Relaxed structures: Y2ZrIr3

Biaxial strain was applied to Y2ZrIr3 in the (001) plane. Positive strain is tensile. The atoms and the rest of the lattice relaxed, so that the only stress is the imposed one.

Y2ZrIr3 (P4/mmm), -2% biaxial strain in the (001) plane, relaxed in r2SCAN (VASP):
{"group": "P4/mmm", "cell": {"a": 3.217, "c": 10.92}, "sites": [["Ir", "1d", 0.5, 0.5, 0.5], ["Ir", "2h", 0.5, 0.5, 0.1478], ["Y", "2g", 0, 0, 0.3322], ["Zr", "1a", 0, 0, 0]]}

Y2ZrIr3 (P4/mmm), -2% biaxial strain in the (001) plane, relaxed in PBEsol (GPAW):
{"group": "P4/mmm", "cell": {"a": 3.183, "c": 10.831}, "sites": [["Ir", "1d", 0.5, 0.5, 0.5], ["Ir", "2h", 0.5, 0.5, 0.149], ["Y", "2g", 0, 0, 0.3319], ["Zr", "1a", 0, 0, 0]]}

Y2ZrIr3 (P4/mmm), -1% biaxial strain in the (001) plane, relaxed in r2SCAN (VASP):
{"group": "P4/mmm", "cell": {"a": 3.25, "c": 10.836}, "sites": [["Ir", "1d", 0.5, 0.5, 0.5], ["Ir", "2h", 0.5, 0.5, 0.1473], ["Y", "2g", 0, 0, 0.3322], ["Zr", "1a", 0, 0, 0]]}

Y2ZrIr3 (P4/mmm), -1% biaxial strain in the (001) plane, relaxed in PBEsol (GPAW):
{"group": "P4/mmm", "cell": {"a": 3.216, "c": 10.74}, "sites": [["Ir", "1d", 0.5, 0.5, 0.5], ["Ir", "2h", 0.5, 0.5, 0.1485], ["Y", "2g", 0, 0, 0.332], ["Zr", "1a", 0, 0, 0]]}

Y2ZrIr3 (P4/mmm), +1% biaxial strain in the (001) plane, relaxed in r2SCAN (VASP):
{"group": "P4/mmm", "cell": {"a": 3.315, "c": 10.664}, "sites": [["Ir", "1d", 0.5, 0.5, 0.5], ["Ir", "2h", 0.5, 0.5, 0.1465], ["Y", "2g", 0, 0, 0.3323], ["Zr", "1a", 0, 0, 0]]}

Y2ZrIr3 (P4/mmm), +1% biaxial strain in the (001) plane, relaxed in PBEsol (GPAW):
{"group": "P4/mmm", "cell": {"a": 3.281, "c": 10.561}, "sites": [["Ir", "1d", 0.5, 0.5, 0.5], ["Ir", "2h", 0.5, 0.5, 0.1474], ["Y", "2g", 0, 0, 0.3322], ["Zr", "1a", 0, 0, 0]]}

Y2ZrIr3 (P4/mmm), +2% biaxial strain in the (001) plane, relaxed in r2SCAN (VASP):
{"group": "P4/mmm", "cell": {"a": 3.348, "c": 10.555}, "sites": [["Ir", "1d", 0.5, 0.5, 0.5], ["Ir", "2h", 0.5, 0.5, 0.1463], ["Y", "2g", 0, 0, 0.3321], ["Zr", "1a", 0, 0, 0]]}

Y2ZrIr3 (P4/mmm), +2% biaxial strain in the (001) plane, relaxed in PBEsol (GPAW):
{"group": "P4/mmm", "cell": {"a": 3.313, "c": 10.437}, "sites": [["Ir", "1d", 0.5, 0.5, 0.5], ["Ir", "2h", 0.5, 0.5, 0.1472], ["Y", "2g", 0, 0, 0.3319], ["Zr", "1a", 0, 0, 0]]}

Y2ZrIr3 (P4/mmm), +2% biaxial strain in the (001) plane, other dimensions held, relaxed in r2SCAN (VASP):
{"group": "P4/mmm", "cell": {"a": 3.348, "c": 10.751}, "sites": [["Ir", "1d", 0.5, 0.5, 0.5], ["Ir", "2h", 0.5, 0.5, 0.1453], ["Y", "2g", 0, 0, 0.3323], ["Zr", "1a", 0, 0, 0]]}

Y2ZrIr3 (P4/mmm), +2% biaxial strain in the (001) plane, other dimensions held, relaxed in PBEsol (GPAW):
{"group": "P4/mmm", "cell": {"a": 3.313, "c": 10.652}, "sites": [["Ir", "1d", 0.5, 0.5, 0.5], ["Ir", "2h", 0.5, 0.5, 0.1459], ["Y", "2g", 0, 0, 0.3322], ["Zr", "1a", 0, 0, 0]]}
